Relaxed structures from a DFT study of the Σ85 (11 7 0)[001] symmetric tilt grain boundary in bcc W

They can include metastable forms and reference structures, such as a clean host or a free molecule. Learned potentials proposed many of the starting structures, and made any amorphous part.

One form of the boundary (W134), relaxed in r2SCAN:
134
Lattice="3.169 0 0 1.5845 20.6593 0 0 0 33.1057" pbc="T T T"
W 1.94 19.322 0.045
W 3.489 10.077 0.335
W 1.934 0.856 0.579
W 1.903 12.252 0.771
W 0.349 3.055 1.084
W 3.499 14.449 1.204
W 1.933 5.238 1.609
W 1.938 16.643 1.713
W 3.51 7.427 2.093
W 3.53 18.845 2.208
W 1.899 9.589 2.571
W 0.344 0.371 2.749
W 3.457 11.746 2.969
W 1.927 2.57 3.257
W 1.891 13.974 3.361
W 0.391 4.744 3.802
W 3.559 16.16 3.878
W 1.98 6.951 4.269
W 2.003 18.379 4.339
W 3.446 9.109 4.883
W 3.467 20.538 4.983
W 1.785 11.257 5.205
W 0.256 2.07 5.364
W 3.384 13.515 5.427
W 2.105 4.291 6.101
W 2.1 15.739 6.158
W 0.575 6.486 6.393
W 3.751 17.917 6.413
W 1.584 1.826 7.501
W 1.584 8.802 7.501
W 3.169 11.041 7.501
W 1.584 13.265 7.501
W 1.584 20.235 7.501
W 2.594 6.486 8.609
W 2.587 17.917 8.588
W 4.238 15.739 8.844
W 1.064 4.291 8.901
W 2.913 2.07 9.638
W 2.954 13.515 9.575
W 1.384 11.257 9.797
W 2.871 20.538 10.019
W 2.892 9.109 10.119
W 1.189 6.951 10.733
W 4.335 18.379 10.663
W 2.779 16.16 11.124
W 2.778 4.744 11.199
W 1.278 13.974 11.641
W 1.242 2.57 11.744
W 2.881 11.746 12.033
W 2.825 0.371 12.253
W 1.27 9.589 12.431
W 2.808 18.845 12.794
W 2.828 7.427 12.909
W 4.4 16.643 13.289
W 1.236 5.238 13.392
W 2.839 14.449 13.797
W 2.82 3.055 13.917
W 1.266 12.252 14.23
W 1.235 0.856 14.423
W 2.849 10.077 14.667
W 4.398 19.322 14.957
W 1.253 7.913 15.117
W 2.819 17.126 15.468
W 2.826 5.728 15.585
W 1.242 14.932 15.969
W 1.234 3.533 16.087
W 2.837 12.746 16.438
W 2.814 1.337 16.598
W 1.264 10.582 16.888
W 2.819 19.803 17.132
W 2.85 8.407 17.324
W 4.405 17.604 17.637
W 1.255 6.21 17.757
W 2.821 15.422 18.162
W 2.815 4.016 18.266
W 1.244 13.233 18.645
W 1.224 1.814 18.761
W 2.854 11.071 19.124
W 4.41 20.288 19.302
W 1.297 8.913 19.522
W 2.826 18.09 19.81
W 2.863 6.685 19.914
W 1.194 4.499 20.431
W 4.362 15.915 20.355
W 2.774 13.708 20.822
W 2.751 2.28 20.892
W 1.308 11.55 21.436
W 1.287 0.121 21.536
W 2.969 9.402 21.757
W 4.497 18.59 21.917
W 1.37 7.144 21.98
W 2.654 4.92 22.711
W 2.648 16.368 22.654
W 4.179 14.173 22.946
W 1.003 2.742 22.966
W 3.169 0.424 24.054
W 3.169 7.394 24.054
W 1.584 9.618 24.054
W 3.169 11.857 24.054
W 3.169 18.834 24.054
W 2.166 2.742 25.141
W 2.159 14.173 25.161
W 0.515 4.92 25.396
W 3.69 16.368 25.453
W 1.799 7.144 26.127
W 1.841 18.59 26.19
W 3.369 9.402 26.35
W 1.882 0.121 26.572
W 1.861 11.55 26.672
W 0.418 2.28 27.216
W 3.564 13.708 27.286
W 1.975 4.499 27.677
W 1.976 15.915 27.752
W 3.475 6.685 28.194
W 3.512 18.09 28.297
W 1.872 8.913 28.586
W 1.928 20.288 28.806
W 3.484 11.071 28.984
W 1.945 1.814 29.347
W 1.925 13.233 29.462
W 0.354 4.016 29.842
W 3.517 15.422 29.945
W 1.914 6.21 30.35
W 1.933 17.604 30.47
W 3.488 8.407 30.783
W 3.519 19.803 30.976
W 1.905 10.582 31.22
W 0.355 1.337 31.509
W 3.501 12.746 31.669
W 1.935 3.533 32.02
W 1.927 14.932 32.138
W 3.512 5.728 32.522
W 3.519 17.126 32.64
W 1.916 7.913 32.991

One form of the boundary (W138), relaxed in r2SCAN:
138
Lattice="3.169 0 0 1.5845 20.6593 0 0 0 34.1006" pbc="T T T"
W 1.013 8.094 0.282
W 4.142 19.501 0.479
W 2.603 10.28 0.753
W 0.971 1.066 0.971
W 1.017 12.469 1.221
W 2.562 3.266 1.49
W 2.594 14.649 1.689
W 0.986 5.434 2.014
W 4.158 16.821 2.172
W 2.583 7.602 2.487
W 2.558 19.011 2.641
W 1.013 9.792 2.939
W 2.549 0.577 3.102
W 2.618 11.983 3.417
W 0.965 2.789 3.671
W 4.204 14.176 3.883
W 2.549 4.952 4.238
W 2.582 16.345 4.387
W 0.972 7.086 4.71
W 4.132 18.511 4.806
W 2.593 9.313 5.106
W 0.954 0.101 5.202
W 1.096 11.508 5.61
W 2.569 2.307 5.804
W 2.705 13.721 6.039
W 0.912 4.434 6.554
W 4.162 15.885 6.677
W 2.48 6.582 6.97
W 2.497 18.038 7.008
W 0.94 8.856 7.191
W 4.081 20.317 7.231
W 2.844 11.108 7.901
W 1.109 1.978 7.996
W 1.348 13.302 8.16
W 2.381 20.131 9.237
W 0.759 6.373 9.313
W 2.352 8.648 9.273
W 2.369 15.622 9.284
W 3.96 17.859 9.258
W 2.311 4.108 9.612
W 3.432 13.333 10.38
W 0.554 1.957 10.515
W 1.925 11.159 10.653
W 3.785 8.939 11.345
W 3.856 20.37 11.254
W 2.258 18.097 11.506
W 2.235 6.699 11.62
W 3.764 15.946 11.858
W 0.635 4.57 12.025
W 2.059 13.794 12.49
W 2.199 2.415 12.661
W 3.662 11.59 12.944
W 0.642 0.183 13.288
W 2.146 9.409 13.442
W 3.797 18.595 13.705
W 0.6 7.195 13.862
W 2.174 16.426 14.138
W 2.193 5.044 14.307
W 3.724 14.261 14.654
W 0.614 2.88 14.832
W 2.136 12.075 15.132
W 2.209 0.672 15.39
W 3.735 9.891 15.617
W 2.199 19.101 15.866
W 2.165 7.701 16.068
W 3.768 16.908 16.351
W 0.593 5.524 16.532
W 2.164 14.739 16.85
W 2.189 3.354 17.026
W 3.74 12.565 17.333
W 0.612 1.158 17.529
W 2.15 10.379 17.803
W 3.783 19.593 18.022
W 3.737 8.19 18.272
W 2.191 17.393 18.54
W 2.16 6.01 18.74
W 3.767 15.225 19.064
W 0.595 3.839 19.223
W 2.171 13.057 19.537
W 2.196 1.648 19.691
W 3.74 10.867 19.989
W 2.205 20.082 20.152
W 2.135 8.676 20.467
W 3.789 17.871 20.722
W 0.549 6.483 20.934
W 2.205 15.707 21.288
W 2.171 4.314 21.438
W 3.782 13.573 21.76
W 0.622 2.148 21.856
W 2.16 11.346 22.156
W 3.8 20.558 22.252
W 3.657 9.151 22.66
W 2.185 18.352 22.855
W 2.048 6.939 23.09
W 3.841 16.225 23.605
W 0.591 4.774 23.728
W 2.273 14.077 24.021
W 2.256 2.621 24.059
W 3.813 11.804 24.241
W 0.673 0.342 24.281
W 1.91 9.552 24.951
W 3.645 18.681 25.046
W 3.405 7.358 25.21
W 2.372 0.528 26.288
W 0.793 2.8 26.309
W 2.384 5.037 26.334
W 2.402 12.011 26.323
W 3.995 14.287 26.364
W 2.443 16.551 26.663
W 1.322 7.326 27.43
W 4.199 18.702 27.565
W 2.829 9.501 27.703
W 0.898 0.29 28.305
W 0.969 11.721 28.396
W 2.495 2.562 28.556
W 2.518 13.961 28.67
W 0.989 4.713 28.909
W 4.119 16.089 29.075
W 2.694 6.865 29.54
W 2.554 18.244 29.711
W 1.091 9.069 29.995
W 4.111 20.476 30.339
W 2.608 11.25 30.493
W 0.957 2.064 30.756
W 4.154 13.464 30.913
W 2.579 4.234 31.189
W 2.561 15.615 31.358
W 1.03 6.398 31.704
W 4.139 17.78 31.882
W 2.617 8.584 32.182
W 2.544 19.987 32.44
W 1.019 10.769 32.668
W 2.555 1.558 32.916
W 2.588 12.958 33.118
W 0.985 3.751 33.401
W 4.16 15.135 33.582
W 2.589 5.92 33.9
W 2.565 17.305 34.077

One form of the boundary (W140), relaxed in r2SCAN:
140
Lattice="3.169 0 0 1.5845 20.6593 0 0 0 34.6262" pbc="T T T"
W 0.842 8.01 0.323
W 4.014 19.467 0.504
W 2.427 10.229 0.755
W 0.845 1.003 1.013
W 4.014 12.459 1.19
W 2.428 3.189 1.538
W 2.431 14.656 1.68
W 0.84 5.349 2.059
W 4.015 16.817 2.204
W 2.423 7.51 2.508
W 2.429 18.983 2.696
W 0.84 9.717 2.913
W 2.43 0.521 3.177
W 2.432 11.967 3.315
W 0.842 2.719 3.739
W 4.018 14.184 3.858
W 2.42 4.882 4.303
W 2.426 16.349 4.431
W 0.833 7.008 4.756
W 4.012 18.48 4.905
W 2.417 9.209 5.064
W 0.851 0.048 5.308
W 4.023 11.498 5.394
W 2.455 2.251 5.893
W 2.47 13.716 5.977
W 0.821 4.379 6.626
W 3.998 15.854 6.74
W 2.396 6.544 7.076
W 0.811 8.787 7.232
W 2.404 17.999 7.154
W 2.43 11.072 7.404
W 4.013 20.278 7.368
W 0.98 1.969 8.111
W 4.166 13.412 8.131
W 2.369 8.653 9.418
W 3.963 10.96 9.384
W 2.378 20.159 9.391
W 0.776 6.383 9.47
W 3.948 17.827 9.451
W 2.339 15.572 9.749
W 2.333 4.084 9.864
W 0.676 1.983 10.706
W 3.817 13.446 10.658
W 2.332 11.199 11.375
W 3.92 20.402 11.433
W 0.764 8.918 11.602
W 2.336 18.168 11.725
W 2.338 6.718 11.825
W 3.907 16.05 12.148
W 0.74 4.595 12.244
W 2.302 13.898 12.785
W 2.313 2.435 12.889
W 3.907 11.67 13.4
W 0.74 0.227 13.506
W 2.333 9.399 13.766
W 3.912 18.67 13.953
W 0.746 7.197 14.116
W 2.323 16.52 14.419
W 2.326 5.055 14.548
W 3.905 14.363 14.953
W 0.739 2.901 15.081
W 2.326 12.158 15.487
W 2.326 0.711 15.642
W 3.912 9.914 15.915
W 2.325 19.171 16.141
W 2.328 7.701 16.333
W 3.91 16.996 16.644
W 0.742 5.527 16.792
W 2.326 14.833 17.15
W 2.326 3.366 17.296
W 3.912 12.649 17.636
W 0.739 1.192 17.817
W 2.327 10.43 18.068
W 3.909 19.656 18.326
W 0.739 8.201 18.503
W 2.325 17.471 18.852
W 2.322 6.003 18.993
W 3.913 15.31 19.373
W 0.739 3.842 19.518
W 2.331 13.149 19.821
W 2.324 1.676 20.01
W 3.913 10.942 20.226
W 2.323 20.138 20.49
W 2.322 8.692 20.628
W 3.912 17.94 21.052
W 0.736 6.476 21.172
W 2.334 15.778 21.616
W 2.327 4.31 21.744
W 3.921 13.652 22.069
W 0.742 2.18 22.218
W 2.337 11.451 22.378
W 3.902 20.611 22.621
W 0.731 9.162 22.708
W 2.298 18.408 23.206
W 2.284 6.943 23.29
W 3.933 16.281 23.939
W 0.756 4.805 24.054
W 2.358 14.116 24.39
W 2.349 2.661 24.467
W 3.943 11.872 24.545
W 0.741 0.381 24.681
W 2.324 9.587 24.717
W 0.587 7.248 25.444
W 3.774 18.69 25.424
W 2.376 0.5 26.704
W 0.791 9.699 26.698
W 2.385 12.007 26.731
W 0.805 2.832 26.764
W 3.978 14.276 26.784
W 2.414 5.087 27.063
W 2.42 16.575 27.177
W 0.936 7.213 27.971
W 4.078 18.676 28.019
W 0.834 0.258 28.746
W 2.421 9.46 28.689
W 3.99 11.742 28.915
W 2.417 2.491 29.038
W 2.416 13.941 29.138
W 0.847 4.61 29.461
W 4.014 16.064 29.557
W 2.451 6.761 30.098
W 2.44 18.224 30.202
W 0.846 8.989 30.713
W 4.013 20.433 30.819
W 2.421 11.261 31.079
W 0.841 1.989 31.266
W 4.007 13.462 31.429
W 2.431 4.139 31.732
W 2.427 15.604 31.861
W 0.849 6.296 32.266
W 4.015 17.758 32.394
W 2.427 8.502 32.8
W 2.428 19.949 32.955
W 0.841 10.745 33.228
W 2.429 1.488 33.455
W 2.426 12.959 33.646
W 0.843 3.663 33.958
W 4.012 15.133 34.105
W 2.428 5.827 34.463
W 2.428 17.294 34.609

The cleaved cell (W134), relaxed in r2SCAN:
134
Lattice="3.169 0 0 1.5845 20.6593 0 0 0 46.1057" pbc="T T F"
W 1.252 12.891 6.484
W 2.837 10.857 6.855
W 1.252 8.672 7.335
W 2.832 17.751 7.653
W 2.836 6.46 7.808
W 1.246 15.731 8.004
W 1.252 4.283 8.25
W 2.834 13.511 8.46
W 2.837 2.095 8.75
W 1.252 11.301 8.995
W 2.836 20.553 9.173
W 2.839 9.117 9.441
W 4.417 18.37 9.638
W 1.255 6.927 9.91
W 2.833 16.148 10.18
W 2.837 4.741 10.374
W 1.251 13.968 10.666
W 1.248 2.545 10.849
W 2.836 11.793 11.166
W 2.83 0.352 11.327
W 1.254 9.607 11.64
W 2.831 18.825 11.851
W 2.839 7.421 12.1
W 4.416 16.648 12.347
W 1.253 5.227 12.566
W 2.833 14.466 12.861
W 2.833 3.034 13.039
W 1.254 12.284 13.346
W 1.246 0.844 13.522
W 2.842 10.101 13.826
W 4.413 19.318 14.025
W 1.259 7.916 14.282
W 2.828 17.128 14.542
W 2.838 5.714 14.74
W 1.243 14.948 15.048
W 1.245 3.515 15.217
W 2.834 12.77 15.545
W 2.823 1.323 15.701
W 1.265 10.598 16.022
W 2.826 19.795 16.22
W 2.854 8.41 16.47
W 4.41 17.608 16.718
W 1.262 6.204 16.898
W 2.821 15.431 17.249
W 2.822 4.003 17.393
W 1.245 13.247 17.748
W 1.231 1.803 17.873
W 2.857 11.084 18.242
W 4.415 20.28 18.398
W 1.301 8.917 18.652
W 2.828 18.088 18.904
W 2.869 6.68 19.043
W 4.366 15.92 19.446
W 1.203 4.491 19.553
W 2.777 13.72 19.925
W 2.758 2.267 20.006
W 1.309 11.562 20.544
W 1.289 0.111 20.632
W 2.97 9.411 20.873
W 4.494 18.585 21.017
W 1.374 7.141 21.108
W 2.667 4.915 21.826
W 2.655 16.375 21.751
W 1.013 2.738 22.077
W 4.183 14.188 22.052
W 3.155 0.427 23.144
W 3.165 7.417 23.169
W 1.584 9.639 23.167
W 3.169 11.879 23.17
W 3.166 18.843 23.157
W 2.175 2.753 24.251
W 2.16 14.194 24.271
W 0.523 4.934 24.498
W 3.688 16.386 24.569
W 1.798 7.163 25.239
W 1.842 18.606 25.298
W 3.371 9.424 25.465
W 1.884 0.135 25.678
W 1.862 11.574 25.786
W 0.422 2.295 26.325
W 3.564 13.733 26.4
W 1.977 4.519 26.78
W 1.978 15.936 26.868
W 3.475 6.708 27.298
W 3.512 18.108 27.41
W 1.872 8.942 27.691
W 1.927 20.303 27.916
W 3.486 11.104 28.094
W 1.945 1.83 28.45
W 1.93 13.265 28.577
W 0.354 4.035 28.94
W 3.521 15.447 29.065
W 1.914 6.237 29.448
W 1.932 17.624 29.586
W 3.491 8.44 29.88
W 3.516 19.816 30.086
W 1.911 10.621 30.326
W 0.353 1.352 30.611
W 3.509 12.787 30.788
W 1.931 3.552 31.112
W 1.93 14.961 31.27
W 3.507 5.749 31.602
W 3.514 17.145 31.765
W 1.916 7.952 32.076
W 1.93 19.333 32.267
W 3.503 10.131 32.535
W 1.929 0.868 32.776
W 1.921 12.307 32.995
W 0.343 3.067 33.276
W 3.509 14.484 33.464
W 1.923 5.263 33.782
W 1.927 16.665 33.954
W 3.505 7.447 34.255
W 3.512 18.848 34.442
W 1.92 9.633 34.743
W 0.344 0.381 34.941
W 3.509 11.819 35.198
W 1.926 2.565 35.454
W 1.926 14.002 35.672
W 3.509 4.756 35.94
W 3.509 16.177 36.145
W 1.922 6.991 36.471
W 1.925 18.361 36.637
W 3.508 9.18 36.905
W 3.511 20.545 37.101
W 1.922 11.369 37.312
W 0.342 2.104 37.654
W 3.506 13.544 37.801
W 1.926 4.338 38.106
W 1.926 15.707 38.257
W 3.508 6.361 38.454
W 3.51 17.906 38.74
W 1.927 20.093 39.234
W 1.926 1.463 39.621
